Relaxed crystal structures

Mn3MoN4 (P4/mmm), relaxed in r2SCAN:
{"group": "P4/mmm", "cell": {"a": 2.863, "c": 10.165}, "sites": [["Mn", "1a", 0, 0, 0], ["Mn", "2h", 0.5, 0.5, 0.2165], ["Mo", "1d", 0.5, 0.5, 0.5], ["N", "1b", 0, 0, 0.5], ["N", "1c", 0.5, 0.5, 0], ["N", "2g", 0, 0, 0.1992]]}

Mn3MoN4 (I-43m), relaxed in r2SCAN:
{"group": "I-43m", "cell": {"a": 8.466}, "sites": [["Mo", "8c", 0.111, 0.111, 0.111], ["Mn", "24g", 0.3729, 0.3729, 0.1182], ["N", "8c", 0.3632, 0.3632, 0.3632], ["N", "24g", 0.1229, 0.1229, 0.3729]]}

Mn3MoN4 (P3m1), relaxed in r2SCAN:
{"group": "P3m1", "cell": {"a": 2.936, "c": 10.298}, "sites": [["Mo", "1c", "2/3", "1/3", 0], ["N", "1a", 0, 0, 0.1246], ["Mn", "1c", "2/3", "1/3", 0.2681], ["N", "1b", "1/3", "2/3", 0.3886], ["Mn", "1a", 0, 0, 0.5018], ["N", "1c", "2/3", "1/3", 0.6144], ["Mn", "1b", "1/3", "2/3", 0.738], ["N", "1a", 0, 0, 0.8748]]}

Mn3MoN4 (R-3m), relaxed in r2SCAN:
{"group": "R-3m", "cell": {"a": 2.927, "c": 62.155}, "sites": [["Mn", "3a", 0, 0, 0], ["Mn", "3b", 0, 0, 0.5], ["Mn", "6c", 0, 0, 0.0888], ["Mn", "6c", 0, 0, 0.2058], ["Mo", "6c", 0, 0, 0.0442], ["N", "6c", 0, 0, 0.31], ["N", "6c", 0, 0, 0.2684], ["N", "6c", 0, 0, 0.4418], ["N", "6c", 0, 0, 0.1464]]}

Mn3MoN4 (C2/m), relaxed in r2SCAN:
{"group": "C2/m", "cell": {"a": 5.048, "b": 2.943, "c": 103.494, "beta": 90.17}, "sites": [["Mn", "2a", 0, 0, 0], ["Mn", "2c", 0, 0, 0.5], ["Mn", "4i", 0.0025, 0, 0.0531], ["Mn", "4i", 0.0103, 0, 0.4294], ["Mn", "4i", 0.0214, 0, 0.3588], ["Mn", "4i", 0.0312, 0, 0.2882], ["Mn", "4i", 0.3043, 0, 0.6883], ["Mn", "4i", 0.3159, 0, 0.6177], ["Mn", "4i", 0.3265, 0, 0.5471], ["Mn", "4i", 0.3368, 0, 0.4765], ["Mn", "4i", 0.3473, 0, 0.4059], ["Mn", "4i", 0.3563, 0, 0.1055], ["Mn", "4i", 0.3573, 0, 0.1586], ["Mn", "4i", 0.3583, 0, 0.3352], ["Mn", "4i", 0.3608, 0, 0.2117], ["Mn", "4i", 0.3752, 0, 0.2649], ["Mo", "4i", 0.0077, 0, 0.9735], ["Mo", "4i", 0.0168, 0, 0.0796], ["Mo", "4i", 0.3497, 0, 0.1852], ["Mo", "4i", 0.3651, 0, 0.1321], ["Mo", "4i", 0.3718, 0, 0.2382], ["N", "4i", 0.0051, 0, 0.4647], ["N", "4i", 0.0163, 0, 0.3941], ["N", "4i", 0.0251, 0, 0.3236], ["N", "4i", 0.0296, 0, 0.1196], ["N", "4i", 0.031, 0, 0.1446], ["N", "4i", 0.0363, 0, 0.2257], ["N", "4i", 0.038, 0, 0.2507], ["N", "4i", 0.2991, 0, 0.7233], ["N", "4i", 0.3092, 0, 0.6531], ["N", "4i", 0.3147, 0, 0.8023], ["N", "4i", 0.3162, 0, 0.8274], ["N", "4i", 0.3168, 0, 0.9079], ["N", "4i", 0.3191, 0, 0.9329], ["N", "4i", 0.3214, 0, 0.5824], ["N", "4i", 0.3264, 0, 0.014], ["N", "4i", 0.3278, 0, 0.0391], ["N", "4i", 0.3317, 0, 0.5117], ["N", "4i", 0.342, 0, 0.4412], ["N", "4i", 0.352, 0, 0.3706], ["N", "4i", 0.3658, 0, 0.2996]]}

Mn3MoN4 (P-3m1), relaxed in r2SCAN:
{"group": "P-3m1", "cell": {"a": 2.935, "c": 20.566}, "sites": [["Mn", "1a", 0, 0, 0], ["N", "2d", "1/3", "2/3", 0.0681], ["Mo", "2d", "2/3", "1/3", 0.1308], ["N", "2d", "1/3", "2/3", 0.1933], ["Mn", "2d", "2/3", "1/3", 0.265], ["N", "2c", 0, 0, 0.3245], ["Mn", "2d", "1/3", "2/3", 0.3819], ["N", "2d", "2/3", "1/3", 0.4389], ["Mn", "1b", 0, 0, 0.5]]}

Mn3MoN4 (Pnma), relaxed in r2SCAN:
{"group": "Pnma", "cell": {"a": 11.348, "b": 6.643, "c": 5.481}, "sites": [["Mn", "8d", 0.1665, 0.5128, 0.3208], ["Mn", "4c", 0.4193, 0.75, 0.1859], ["Mo", "4c", 0.4149, 0.25, 0.3157], ["N", "8d", 0.335, 0.0208, 0.2014], ["N", "4c", 0.0689, 0.25, 0.3022], ["N", "4c", 0.0833, 0.75, 0.1602]]}

Mn3MoN4 (C2/m), relaxed in r2SCAN:
{"group": "C2/m", "cell": {"a": 5.073, "b": 2.95, "c": 81.941, "beta": 90.37}, "sites": [["Mn", "2a", 0, 0, 0], ["Mn", "2c", 0, 0, 0.5], ["Mn", "4i", 0.0067, 0, 0.0655], ["Mn", "4i", 0.0066, 0, 0.411], ["Mn", "4i", 0.0133, 0, 0.1311], ["Mn", "4i", 0.0139, 0, 0.322], ["Mn", "4i", 0.02, 0, 0.1967], ["Mn", "4i", 0.3091, 0, 0.7369], ["Mn", "4i", 0.3222, 0, 0.6483], ["Mn", "4i", 0.3289, 0, 0.5593], ["Mn", "4i", 0.3352, 0, 0.4703], ["Mn", "4i", 0.3426, 0, 0.3813], ["Mn", "4i", 0.3481, 0, 0.2924], ["Mo", "4i", 0.315, 0, 0.7706], ["Mo", "4i", 0.3279, 0, 0.9017], ["Mo", "4i", 0.3412, 0, 0.0328], ["Mo", "4i", 0.3546, 0, 0.1639], ["N", "4i", 0.0028, 0, 0.4555], ["N", "4i", 0.0111, 0, 0.3664], ["N", "4i", 0.0174, 0, 0.2779], ["N", "4i", 0.3101, 0, 0.8204], ["N", "4i", 0.3134, 0, 0.8518], ["N", "4i", 0.3166, 0, 0.6931], ["N", "4i", 0.3235, 0, 0.9515], ["N", "4i", 0.3263, 0, 0.6038], ["N", "4i", 0.3267, 0, 0.9829], ["N", "4i", 0.3321, 0, 0.5148], ["N", "4i", 0.3368, 0, 0.0826], ["N", "4i", 0.34, 0, 0.114], ["N", "4i", 0.3396, 0, 0.4258], ["N", "4i", 0.344, 0, 0.337], ["N", "4i", 0.3496, 0, 0.2137], ["N", "4i", 0.3526, 0, 0.2451]]}

Mn3MoN4 (Amm2), relaxed in r2SCAN:
{"group": "Amm2", "cell": {"a": 41.762, "b": 2.928, "c": 5.05}, "sites": [["Mn", "4c", 0.03, 0, 0], ["Mn", "4c", 0.161, 0, 0.3439], ["Mn", "4c", 0.2191, 0, 0.6833], ["Mn", "4c", 0.28, 0, 0.6793], ["Mn", "4c", 0.3373, 0, 0.3307], ["Mn", "4c", 0.4702, 0, 0.1339], ["Mo", "4c", 0.096, 0, 0.0134], ["Mo", "4c", 0.4036, 0, 0.3493], ["N", "2a", 0, 0, 0.3235], ["N", "2b", 0.5, 0, 0.4658], ["N", "4c", 0.065, 0, 0.6795], ["N", "4c", 0.1269, 0, 0.6793], ["N", "4c", 0.1915, 0, 0.0162], ["N", "4c", 0.2479, 0, 0.3499], ["N", "4c", 0.3087, 0, 0.004], ["N", "4c", 0.3727, 0, 0.6828], ["N", "4c", 0.4341, 0, 0.6798]]}
